Relaxed point defects in Zn2WO4 (C2/c)

Each is one defect in a periodic cell, named by the atoms that it adds and removes. Nearby atoms may have rearranged, and its site needn't be the most stable one. Unless it was free, the lattice is the bulk crystal's, which may come from another functional.

Te in place of one W atom (O40TeW9Zn20), loosely relaxed in r2SCAN:
70
Lattice="0.0965 -5.4507 -8.6601 0.0965 5.4507 -8.6601 9.9551 0 -4.3557" pbc="T T T"
O 6.044 0.539 -18.811
Zn 9.315 -1.307 -17.528
Zn 6.897 1.281 -17.193
O 5.04 -0.539 -16.647
W 3.637 1.117 -16.257
O 2.248 -0.546 -15.857
Zn 0.381 1.291 -15.305
Zn 8.297 1.348 -15.335
Zn 5.88 -1.314 -15.028
Zn 9.867 4.142 -15
O 4.015 0.536 -14.483
O 3.98 -2.249 -14.411
O 7.941 3.213 -14.424
W 2.637 -1.12 -14.089
O 9.205 -2.254 -13.817
O 1.285 -2.236 -13.752
O 9.17 0.528 -13.752
O 5.244 3.208 -13.763
O 1.255 0.545 -13.685
Zn 7.29 -1.304 -13.179
Zn 8.847 -4.152 -12.868
Zn 4.887 1.267 -12.853
O 3.014 -0.541 -12.314
O 6.981 4.907 -12.316
O 6.94 -3.202 -12.24
O 2.976 2.242 -12.219
W 5.593 -4.332 -11.918
Te 9.547 0.995 -11.935
W 1.634 1.114 -11.913
O 4.241 -3.208 -11.607
O 8.21 -0.536 -11.554
O 0.273 2.222 -11.588
O 8.156 2.186 -11.647
O 0.227 -0.574 -11.543
Zn 2.329 -4.176 -10.985
Zn 6.339 1.319 -11.029
Zn 7.891 4.06 -10.765
Zn 3.886 -1.303 -10.703
O 1.954 -2.256 -10.054
O 9.872 -2.255 -10.053
O 1.987 0.51 -10.143
O 9.921 0.527 -10.118
O 5.916 3.204 -10.09
W 0.597 -1.136 -9.797
W 4.566 4.32 -9.756
W 8.528 -1.134 -9.716
O 7.166 -2.248 -9.458
O 3.181 -4.913 -9.363
O 7.146 0.517 -9.369
O 3.217 3.201 -9.423
Zn 5.231 -1.288 -8.807
Zn 1.248 4.053 -8.751
Zn 2.81 1.307 -8.49
O 8.903 -0.575 -7.969
O 0.92 -0.544 -7.956
O 4.889 -3.207 -7.908
O 0.99 2.178 -7.872
O 8.864 2.225 -7.925
W 7.504 1.115 -7.6
O 2.192 -3.205 -7.272
O 6.162 2.243 -7.291
O 6.12 -0.54 -7.2
Zn 4.254 1.265 -6.664
Zn 1.84 -1.32 -6.328
O 7.882 0.543 -5.828
W 6.495 -1.12 -5.424
O 5.118 0.536 -5.029
Zn 3.248 -1.308 -4.481
Zn 0.84 1.352 -4.187
O 4.092 -0.538 -2.865

Te in place of one W atom (O40TeW9Zn20, charge -2), loosely relaxed in r2SCAN:
70
Lattice="0.0965 -5.4507 -8.6601 0.0965 5.4507 -8.6601 9.9551 0 -4.3557" pbc="T T T"
O 6.029 0.557 -18.823
Zn 9.342 -1.249 -17.436
Zn 6.903 1.342 -17.235
O 5.023 -0.53 -16.641
W 3.653 1.128 -16.245
O 2.306 -0.516 -15.856
Zn 8.308 1.231 -15.431
Zn 0.373 1.275 -15.269
Zn 5.893 -1.338 -15.04
O 4.063 0.575 -14.479
O 4.031 -2.215 -14.421
O 7.919 3.129 -14.366
W 2.678 -1.092 -14.072
O 9.074 0.121 -14.077
O 9.289 -2.458 -13.78
O 5.215 3.223 -13.766
O 1.349 -2.221 -13.728
O 1.339 0.57 -13.708
Zn 7.417 -1.245 -13.286
Zn 8.853 -4.218 -12.838
Zn 4.88 1.261 -12.782
O 6.951 -3.253 -12.263
O 3.134 -0.5 -12.327
O 6.944 4.891 -12.304
O 2.996 2.229 -12.209
W 5.577 -4.337 -11.952
W 1.635 1.088 -11.882
Te 9.539 1.294 -11.886
O 4.238 -3.205 -11.641
O 0.492 -0.612 -11.639
O 0.271 2.215 -11.6
O 7.997 -0.686 -11.494
O 8.193 2.473 -11.297
Zn 2.303 -4.068 -10.97
Zn 6.406 1.457 -11.02
Zn 3.787 -1.327 -10.622
Zn 7.885 4.32 -10.636
O 1.999 -2.233 -10.174
O 9.862 -2.261 -10.096
O 9.892 0.53 -10.115
O 2.008 0.573 -10.115
O 5.889 3.241 -10.014
W 8.509 -1.123 -9.792
W 4.533 4.357 -9.755
W 0.541 -1.167 -9.733
O 3.193 -4.876 -9.374
O 7.163 -2.242 -9.378
O 7.127 0.54 -9.354
O 3.185 3.237 -9.441
Zn 5.291 -1.287 -8.851
Zn 1.239 4.124 -8.751
Zn 2.778 1.359 -8.447
O 1.064 -0.654 -8.036
O 8.872 -0.55 -7.96
O 4.904 -3.197 -7.906
O 8.866 2.241 -7.913
O 1.107 2.396 -7.704
W 7.545 1.085 -7.594
O 2.193 -3.214 -7.275
O 6.179 2.202 -7.258
O 6.135 -0.574 -7.191
Zn 4.301 1.281 -6.702
Zn 9.767 -1.301 -6.371
Zn 1.824 -1.311 -6.345
O 7.884 0.491 -5.803
W 6.502 -1.148 -5.42
O 5.112 0.531 -5.055
Zn 3.224 -1.358 -4.478
Zn 0.841 1.281 -4.181
O 4.095 -0.547 -2.884
